Relaxed crystal structures

Hf3GeO8 (P-43m), relaxed in r2SCAN:
{"group": "P-43m", "cell": {"a": 5.032}, "sites": [["Hf", "3c", 0, 0.5, 0.5], ["Ge", "1a", 0, 0, 0], ["O", "4e", 0.2051, 0.2051, 0.2051], ["O", "4e", 0.7001, 0.7001, 0.7001]]}

Hf3SnO8 (C2/c), relaxed in r2SCAN:
{"group": "C2/c", "cell": {"a": 9.752, "b": 11.447, "c": 5.217, "beta": 90.42}, "sites": [["Sn", "4e", 0, 0.3318, 0.25], ["Hf", "4e", 0, 0.844, 0.25], ["Hf", "8f", 0.2559, 0.089, 0.2538], ["O", "8f", 0.139, 0.9484, 0.4291], ["O", "8f", 0.1347, 0.4455, 0.4131], ["O", "8f", 0.1145, 0.8039, 0.9265], ["O", "8f", 0.1116, 0.3019, 0.9231]]}

Hf3SnO8 (Cmmm), relaxed in r2SCAN:
{"group": "Cmmm", "cell": {"a": 6.8, "b": 6.836, "c": 6.427}, "sites": [["Sn", "2a", 0, 0, 0], ["Hf", "2d", 0, 0, 0.5], ["Hf", "4l", 0, 0.5, 0.2494], ["O", "4g", 0.3035, 0, 0], ["O", "4h", 0.3056, 0, 0.5], ["O", "8n", 0, 0.1949, 0.2485]]}

Hf3SnO8 (P2/c), relaxed in r2SCAN:
{"group": "P2/c", "cell": {"a": 9.728, "b": 5.735, "c": 5.229, "beta": 90.56}, "sites": [["Sn", "2e", 0, 0.1673, 0.25], ["Hf", "4g", 0.2484, 0.675, 0.2444], ["Hf", "2f", 0.5, 0.1762, 0.25], ["O", "4g", 0.1356, 0.3913, 0.414], ["O", "4g", 0.1133, 0.1067, 0.9234], ["O", "4g", 0.6383, 0.3933, 0.4253], ["O", "4g", 0.6128, 0.1079, 0.9232]]}
